Relaxed structures from a DFT study of interstitial La at the 30° Shockley partial in Si (Fd-3m)

They can include metastable forms and reference structures, such as a clean host or a free molecule. Learned potentials proposed many of the starting structures, and made any amorphous part.

The defect in the dipole's cell (LaSi576, charge +3), relaxed in r2SCAN:
577
Lattice="20.5541 -18.8822 0.9265 19.5229 18.8822 -0.7957 0 0 15.3992" pbc="T T T"
Si 11.994 9.026 -0.321
Si 27.566 9.826 -0.265
Si 16.498 5.887 -0.153
Si 25.374 6.676 -0.18
Si 25.361 9.025 -0.186
Si 14.233 9.805 -0.203
Si 14.265 12.173 -0.178
Si 21.01 2.74 -0.052
Si 16.547 3.531 -0.089
Si 23.216 3.535 -0.077
Si 23.165 5.886 -0.129
Si 18.722 6.666 -0.126
Si 18.708 9.022 -0.139
Si 20.929 9.806 -0.135
Si 20.943 12.162 -0.104
Si 16.507 12.943 -0.112
Si 23.161 12.949 -0.131
Si 23.198 15.305 -0.064
Si 16.573 15.301 -0.03
Si 18.811 16.103 -0.012
Si 12.378 -0.411 0.139
Si 14.549 0.389 0.065
Si 21.112 0.387 0.055
Si 12.422 -2.778 0.265
Si 25.747 -2.768 0.255
Si 28.088 -6.658 0.399
Si 10.29 -6.034 0.436
Si 10.285 -3.725 0.436
Si 30.329 -3.439 0.449
Si 30.329 -5.844 0.494
Si 8.05 -6.724 0.556
Si 5.88 -2.772 0.672
Si 32.615 -2.742 0.84
Si 5.955 -0.392 0.85
Si 3.791 0.41 0.943
Si 39.556 -0.412 1.073
Si 37.364 0.404 1.139
Si 4.069 2.764 1.165
Si 6.336 3.529 1.244
Si 6.379 5.894 1.319
Si 33.147 3.618 1.449
Si 32.975 -0.432 1.455
Si 33.145 5.962 1.489
Si 8.628 6.646 1.516
Si 28.694 6.72 1.615
Si 28.691 9.062 1.629
Si 10.876 9.837 1.575
Si 9.186 -0.624 1.717
Si 10.949 2.693 1.679
Si 30.935 2.907 1.716
Si 13.135 5.878 1.678
Si 26.499 5.901 1.729
Si 15.359 9.027 1.735
Si 24.251 9.802 1.748
Si 24.337 2.747 1.845
Si 13.172 3.515 1.759
Si 26.535 3.546 1.786
Si 19.838 5.881 1.807
Si 15.366 6.666 1.756
Si 22.053 6.667 1.797
Si 22.036 9.019 1.786
Si 17.59 9.805 1.783
Si 17.614 12.163 1.816
Si 24.256 12.15 1.775
Si 19.841 12.95 1.83
Si 24.46 0.396 1.945
Si 17.675 2.743 1.858
Si 19.89 3.527 1.863
Si 19.895 15.306 1.906
Si 22.118 16.106 1.885
Si 15.593 -0.401 2.038
Si 22.257 -0.408 1.971
Si 28.868 -0.386 1.96
Si 11.246 0.368 2.035
Si 17.797 0.391 1.998
Si 17.973 -16.112 2.107
Si 20.201 -15.317 2.084
Si 20.171 -3.539 2.11
Si 15.724 -2.754 2.126
Si 22.389 -2.758 2.116
Si 20.246 -12.96 2.154
Si 15.836 -12.152 2.212
Si 22.477 -12.178 2.169
Si 15.826 -9.802 2.233
Si 22.489 -9.818 2.197
Si 18.043 -9.025 2.194
Si 24.723 -9.041 2.243
Si 18.015 -6.673 2.179
Si 24.709 -6.679 2.221
Si 13.572 -5.904 2.243
Si 20.233 -5.893 2.169
Si 13.526 -3.551 2.191
Si 26.898 -3.53 2.222
Si 26.945 -5.895 2.3
Si 9.171 -2.884 2.328
Si 29.132 -2.72 2.314
Si 29.201 -9.853 2.4
Si 11.39 -9.061 2.351
Si 11.377 -6.722 2.372
Si 31.454 -6.66 2.461
Si 6.943 -5.954 2.499
Si 6.963 -3.616 2.546
Si 30.957 0.62 2.522
Si 33.704 -5.916 2.664
Si 7.257 0.365 2.699
Si 33.762 -3.549 2.765
Si 36.03 -2.782 2.83
Si 2.722 -0.408 2.86
Si 0.533 0.4 2.917
Si 36.339 -0.434 3.074
Si 7.479 2.706 3.152
Si 34.203 0.41 3.272
Si 34.218 2.789 3.341
Si 32.035 6.723 3.433
Si 9.749 3.432 3.535
Si 9.753 5.823 3.475
Si 29.795 6.037 3.545
Si 11.994 9.028 3.53
Si 29.765 3.726 3.587
Si 11.988 6.646 3.575
Si 14.232 9.808 3.649
Si 27.579 9.815 3.581
Si 14.315 2.736 3.725
Si 27.632 2.778 3.716
Si 16.492 5.883 3.697
Si 23.176 5.886 3.717
Si 18.717 6.665 3.724
Si 25.385 6.677 3.665
Si 18.707 9.021 3.71
Si 25.367 9.028 3.66
Si 20.929 9.808 3.714
Si 14.261 12.177 3.679
Si 20.948 12.164 3.744
Si 16.503 12.946 3.744
Si 23.169 12.952 3.716
Si 27.694 0.42 3.838
Si 21.018 2.741 3.794
Si 16.539 3.526 3.763
Si 23.224 3.533 3.77
Si 16.563 15.303 3.83
Si 23.219 15.309 3.782
Si 18.8 16.102 3.846
Si 18.947 -0.399 3.914
Si 25.524 -0.408 3.899
Si 14.436 0.386 3.945
Si 21.15 0.389 3.892
Si 21.283 -16.115 4.002
Si 23.525 -15.322 4.024
Si 19.053 -2.751 4.024
Si 12.224 -0.428 4.045
Si 16.906 -15.302 4.058
Si 23.579 -12.963 4.097
Si 16.929 -12.947 4.12
Si 19.149 -12.167 4.089
Si 19.15 -9.812 4.116
Si 21.374 -9.034 4.119
Si 21.35 -6.678 4.102
Si 16.904 -5.891 4.105
Si 23.576 -5.902 4.13
Si 16.845 -3.54 4.05
Si 23.518 -3.547 4.062
Si 12.416 -2.774 4.122
Si 25.739 -2.753 4.106
Si 25.822 -12.19 4.161
Si 12.513 -9.826 4.246
Si 25.845 -9.823 4.182
Si 14.718 -9.025 4.167
Si 14.694 -6.676 4.156
Si 28.086 -9.047 4.298
Si 28.092 -6.667 4.252
Si 10.246 -5.912 4.293
Si 30.332 -5.854 4.35
Si 10.226 -3.552 4.3
Si 30.352 -3.465 4.302
Si 8.047 -6.721 4.405
Si 5.921 -2.792 4.514
Si 6.133 -0.43 4.637
Si 32.633 -2.747 4.68
Si 3.924 0.391 4.749
Si 30.942 0.617 4.905
Si 39.523 -0.414 4.97
Si 37.341 0.398 5.047
Si 4.086 2.754 5.005
Si 33.003 -0.425 5.107
Si 6.349 3.518 5.078
Si 6.387 5.885 5.16
Si 33.143 3.634 5.279
Si 33.149 5.969 5.337
Si 30.939 2.903 5.409
Si 8.633 6.641 5.362
Si 10.876 9.833 5.428
Si 10.922 2.68 5.544
Si 13.126 5.868 5.531
Si 28.688 6.735 5.502
Si 28.688 9.071 5.501
Si 13.157 3.5 5.614
Si 26.52 3.56 5.637
Si 26.493 5.911 5.588
Si 15.36 6.658 5.607
Si 22.055 6.667 5.641
Si 15.357 9.022 5.585
Si 22.036 9.018 5.633
Si 17.591 9.801 5.633
Si 24.25 9.8 5.595
Si 24.252 12.147 5.628
Si 28.948 -0.384 5.702
Si 17.678 2.745 5.703
Si 24.329 2.747 5.703
Si 19.893 3.529 5.707
Si 19.84 5.882 5.653
Si 17.617 12.159 5.664
Si 19.846 12.948 5.679
Si 22.129 16.106 5.727
Si 15.627 -0.401 5.842
Si 22.238 -0.406 5.842
Si 17.821 0.393 5.818
Si 24.433 0.395 5.816
Si 19.903 15.305 5.75
Si 20.196 -15.315 5.942
Si 17.971 -16.114 5.968
Si 20.244 -12.958 6.008
Si 22.473 -12.174 6.023
Si 22.489 -9.815 6.048
Si 18.044 -9.022 6.045
Si 18.014 -6.671 6.033
Si 20.231 -5.892 6.02
Si 13.533 -3.554 6.04
Si 20.17 -3.539 5.962
Si 15.73 -2.754 5.968
Si 22.385 -2.757 5.966
Si 11.089 0.348 5.986
Si 15.837 -12.145 6.057
Si 15.828 -9.797 6.083
Si 24.723 -9.039 6.095
Si 24.712 -6.677 6.069
Si 13.578 -5.905 6.085
Si 26.946 -5.89 6.145
Si 26.908 -3.524 6.063
Si 29.144 -2.711 6.139
Si 29.203 -9.858 6.249
Si 11.389 -9.062 6.175
Si 11.381 -6.726 6.172
Si 31.451 -6.667 6.316
Si 9.145 -2.873 6.306
Si 6.938 -5.958 6.353
Si 6.945 -3.621 6.425
Si 33.697 -5.913 6.524
Si 33.748 -3.547 6.614
Si 36.007 -2.774 6.686
Si 2.787 -0.408 6.666
Si 0.596 0.398 6.739
Si 7.091 0.393 6.652
Si 36.19 -0.414 6.947
Si 9.142 -0.621 6.961
Si 7.449 2.723 7.022
Si 33.998 0.421 7.079
Si 34.178 2.785 7.177
Si 9.746 5.827 7.33
Si 32.031 6.733 7.277
Si 9.733 3.439 7.392
Si 29.824 3.591 7.376
Si 29.825 5.943 7.385
Si 11.984 6.645 7.427
Si 11.995 9.024 7.38
Si 27.564 9.83 7.432
Si 27.646 2.774 7.545
Si 16.499 5.887 7.546
Si 25.371 6.682 7.515
Si 25.359 9.029 7.511
Si 14.234 9.803 7.499
Si 14.266 12.17 7.523
Si 27.799 0.425 7.604
Si 14.329 2.736 7.571
Si 21.006 2.741 7.645
Si 16.548 3.532 7.611
Si 23.21 3.536 7.617
Si 23.165 5.888 7.568
Si 18.724 6.666 7.574
Si 18.709 9.021 7.561
Si 20.931 9.805 7.565
Si 20.944 12.161 7.596
Si 16.506 12.945 7.589
Si 23.162 12.947 7.569
Si 23.199 15.303 7.637
Si 25.6 -0.404 7.719
Si 21.106 0.388 7.745
Si 16.57 15.304 7.666
Si 18.81 16.103 7.689
Si 21.297 -16.116 7.846
Si 12.379 -0.41 7.838
Si 18.904 -0.4 7.772
Si 14.551 0.389 7.764
Si 16.877 -15.31 7.907
Si 23.536 -15.324 7.866
Si 23.585 -12.965 7.941
Si 19.141 -12.17 7.94
Si 16.838 -3.537 7.902
Si 23.521 -3.543 7.908
Si 19.045 -2.752 7.875
Si 25.745 -2.752 7.945
Si 16.918 -12.953 7.968
Si 25.828 -12.197 8.006
Si 19.149 -9.814 7.966
Si 25.846 -9.828 8.029
Si 14.711 -9.026 8.017
Si 21.373 -9.034 7.969
Si 14.684 -6.677 8.009
Si 21.352 -6.678 7.951
Si 16.895 -5.89 7.956
Si 23.578 -5.899 7.977
Si 12.423 -2.777 7.965
Si 12.496 -9.805 8.097
Si 28.084 -9.049 8.146
Si 28.087 -6.668 8.099
Si 10.29 -6.033 8.135
Si 10.285 -3.725 8.136
Si 30.332 -3.46 8.14
Si 30.324 -5.851 8.199
Si 8.05 -6.722 8.254
Si 5.882 -2.774 8.372
Si 32.602 -2.736 8.528
Si 5.957 -0.394 8.553
Si 3.794 0.408 8.647
Si 39.557 -0.413 8.783
Si 37.366 0.398 8.841
Si 4.069 2.763 8.866
Si 6.336 3.528 8.945
Si 32.854 -0.401 8.98
Si 6.379 5.892 9.019
Si 33.124 3.624 9.13
Si 33.141 5.962 9.179
Si 8.627 6.644 9.217
Si 30.909 2.912 9.315
Si 28.687 6.736 9.305
Si 28.686 9.072 9.332
Si 10.876 9.832 9.277
Si 9.188 -0.625 9.417
Si 10.95 2.693 9.379
Si 13.136 5.877 9.378
Si 26.493 5.914 9.427
Si 15.359 9.026 9.436
Si 24.252 9.802 9.449
Si 24.327 2.749 9.54
Si 13.173 3.514 9.459
Si 26.517 3.564 9.459
Si 19.839 5.88 9.508
Si 15.366 6.665 9.457
Si 22.055 6.666 9.496
Si 22.037 9.018 9.486
Si 17.591 9.804 9.483
Si 24.257 12.15 9.476
Si 17.614 12.162 9.513
Si 19.842 12.949 9.531
Si 28.81 -0.399 9.574
Si 24.435 0.396 9.613
Si 17.676 2.743 9.559
Si 19.892 3.527 9.563
Si 19.896 15.305 9.604
Si 22.119 16.105 9.586
Si 15.595 -0.4 9.739
Si 22.242 -0.407 9.663
Si 11.248 0.367 9.736
Si 17.8 0.391 9.698
Si 17.974 -16.116 9.802
Si 20.199 -15.318 9.784
Si 20.17 -3.54 9.809
Si 15.725 -2.753 9.826
Si 22.386 -2.757 9.81
Si 30.878 0.624 9.786
Si 20.245 -12.962 9.853
Si 22.475 -12.18 9.869
Si 15.83 -12.149 9.906
Si 15.826 -9.802 9.93
Si 22.487 -9.821 9.896
Si 18.042 -9.024 9.893
Si 24.72 -9.045 9.942
Si 18.014 -6.673 9.878
Si 24.704 -6.684 9.918
Si 13.572 -5.902 9.943
Si 20.232 -5.893 9.867
Si 13.527 -3.55 9.891
Si 26.891 -3.537 9.908
Si 26.936 -5.899 9.994
Si 9.172 -2.884 10.028
Si 29.116 -2.717 9.983
Si 29.201 -9.856 10.1
Si 11.388 -9.058 10.05
Si 11.377 -6.721 10.072
Si 31.453 -6.668 10.157
Si 6.945 -5.957 10.2
Si 6.964 -3.618 10.248
Si 33.701 -5.916 10.364
Si 33.753 -3.55 10.436
Si 7.26 0.365 10.4
Si 36.018 -2.783 10.522
Si 2.724 -0.41 10.565
Si 0.535 0.399 10.619
Si 36.281 -0.429 10.756
Si 34.115 0.397 10.846
Si 7.48 2.705 10.852
Si 34.205 2.773 11.005
Si 32.032 6.722 11.122
Si 9.749 3.431 11.236
Si 29.749 3.736 11.186
Si 9.754 5.823 11.176
Si 29.788 6.045 11.236
Si 11.994 9.026 11.23
Si 11.988 6.645 11.276
Si 27.58 9.814 11.287
Si 27.611 0.432 11.404
Si 14.316 2.735 11.425
Si 27.617 2.793 11.383
Si 16.493 5.882 11.398
Si 23.175 5.887 11.42
Si 18.718 6.664 11.425
Si 25.384 6.681 11.365
Si 18.707 9.021 11.41
Si 25.367 9.03 11.364
Si 14.232 9.808 11.35
Si 20.93 9.806 11.414
Si 14.26 12.178 11.374
Si 20.949 12.163 11.444
Si 16.502 12.944 11.441
Si 23.17 12.95 11.417
Si 21.019 2.741 11.497
Si 16.541 3.525 11.464
Si 23.224 3.534 11.468
Si 16.561 15.302 11.516
Si 23.22 15.307 11.482
Si 18.798 16.101 11.542
Si 18.949 -0.398 11.617
Si 25.468 -0.413 11.578
Si 14.438 0.386 11.646
Si 21.152 0.389 11.593
Si 21.283 -16.116 11.701
Si 16.893 -15.309 11.748
Si 23.525 -15.322 11.725
Si 19.053 -2.751 11.724
Si 12.226 -0.428 11.746
Si 16.923 -12.953 11.812
Si 23.579 -12.964 11.797
Si 19.144 -12.171 11.787
Si 19.147 -9.815 11.814
Si 21.371 -9.036 11.817
Si 21.346 -6.68 11.801
Si 16.904 -5.892 11.804
Si 23.572 -5.904 11.826
Si 16.846 -3.54 11.751
Si 23.51 -3.55 11.758
Si 12.416 -2.774 11.822
Si 25.729 -2.753 11.79
Si 25.821 -12.19 11.861
Si 12.511 -9.827 11.945
Si 25.842 -9.823 11.881
Si 14.717 -9.026 11.864
Si 14.693 -6.677 11.856
Si 28.087 -6.667 11.944
Si 28.083 -9.047 11.997
Si 10.247 -5.912 11.994
Si 30.327 -5.858 12.042
Si 10.226 -3.552 12
Si 30.341 -3.468 11.969
Si 8.048 -6.721 12.11
Si 5.922 -2.792 12.214
Si 30.871 0.621 12.172
Si 6.136 -0.431 12.338
Si 32.619 -2.761 12.36
Si 3.928 0.391 12.449
Si 32.935 -0.418 12.73
Si 39.505 -0.414 12.663
Si 37.314 0.402 12.717
Si 4.088 2.755 12.705
Si 6.35 3.519 12.778
Si 6.387 5.887 12.86
Si 30.922 2.904 13
Si 33.147 3.614 12.953
Si 33.143 5.958 13.025
Si 8.632 6.643 13.062
Si 10.875 9.835 13.127
Si 28.829 -0.411 13.222
Si 10.922 2.68 13.244
Si 13.126 5.867 13.231
Si 28.69 6.723 13.199
Si 28.691 9.064 13.207
Si 13.157 3.499 13.314
Si 26.526 3.556 13.322
Si 26.493 5.908 13.29
Si 15.36 6.658 13.307
Si 22.055 6.666 13.343
Si 15.357 9.021 13.284
Si 22.036 9.018 13.335
Si 17.59 9.801 13.332
Si 24.25 9.8 13.298
Si 24.252 12.147 13.33
Si 17.68 2.744 13.405
Si 24.332 2.748 13.405
Si 19.894 3.528 13.41
Si 19.841 5.881 13.355
Si 17.617 12.159 13.361
Si 19.845 12.948 13.377
Si 19.902 15.305 13.447
Si 22.128 16.106 13.425
Si 15.628 -0.402 13.544
Si 17.823 0.392 13.521
Si 24.432 0.396 13.517
Si 20.193 -15.316 13.64
Si 22.237 -0.408 13.55
Si 17.963 -16.114 13.657
Si 20.241 -12.959 13.705
Si 22.472 -12.173 13.721
Si 22.488 -9.814 13.747
Si 18.042 -9.027 13.744
Si 18.012 -6.674 13.732
Si 20.23 -5.895 13.72
Si 13.533 -3.555 13.74
Si 20.168 -3.541 13.662
Si 15.73 -2.755 13.668
Si 22.385 -2.759 13.666
Si 11.089 0.348 13.685
Si 15.834 -12.154 13.75
Si 15.824 -9.804 13.78
Si 24.723 -9.035 13.793
Si 24.711 -6.67 13.767
Si 13.578 -5.907 13.785
Si 26.95 -5.885 13.84
Si 26.892 -3.514 13.755
Si 29.144 -2.712 13.814
Si 29.201 -9.855 13.948
Si 11.391 -9.065 13.874
Si 11.381 -6.727 13.873
Si 31.45 -6.662 14.009
Si 9.145 -2.873 14.005
Si 6.937 -5.958 14.056
Si 6.945 -3.621 14.126
Si 33.695 -5.91 14.221
Si 33.746 -3.538 14.303
Si 36.01 -2.79 14.381
Si 2.782 -0.407 14.36
Si 0.589 0.399 14.428
Si 7.093 0.394 14.352
Si 36.202 -0.432 14.631
Si 9.142 -0.621 14.661
Si 7.45 2.724 14.721
Si 34.004 0.407 14.782
Si 34.17 2.787 14.874
Si 9.746 5.828 15.029
Si 32.049 6.724 14.976
La 30.896 0.579 15.05
Si 9.733 3.441 15.091
Si 29.833 3.572 15.089
Si 29.845 5.944 15.088
Si 11.984 6.646 15.126
Si 27.642 2.765 15.244
Si 27.785 0.404 15.301
Si 14.329 2.735 15.271
Si 25.581 -0.427 15.434
Si 21.296 -16.116 15.544
Si 18.908 -0.401 15.476
Si 16.881 -15.314 15.605
Si 23.536 -15.323 15.564
Si 23.585 -12.964 15.64
Si 19.139 -12.175 15.639
Si 16.838 -3.538 15.602
Si 23.516 -3.546 15.61
Si 19.046 -2.753 15.576
Si 16.913 -12.954 15.666
Si 25.828 -12.193 15.705
Si 19.146 -9.817 15.665
Si 25.847 -9.823 15.728
Si 14.713 -9.03 15.716
Si 21.372 -9.036 15.669
Si 14.683 -6.68 15.708
Si 21.351 -6.679 15.651
Si 16.894 -5.892 15.656
Si 23.579 -5.902 15.678
Si 12.498 -9.809 15.797
Si 28.086 -9.042 15.845
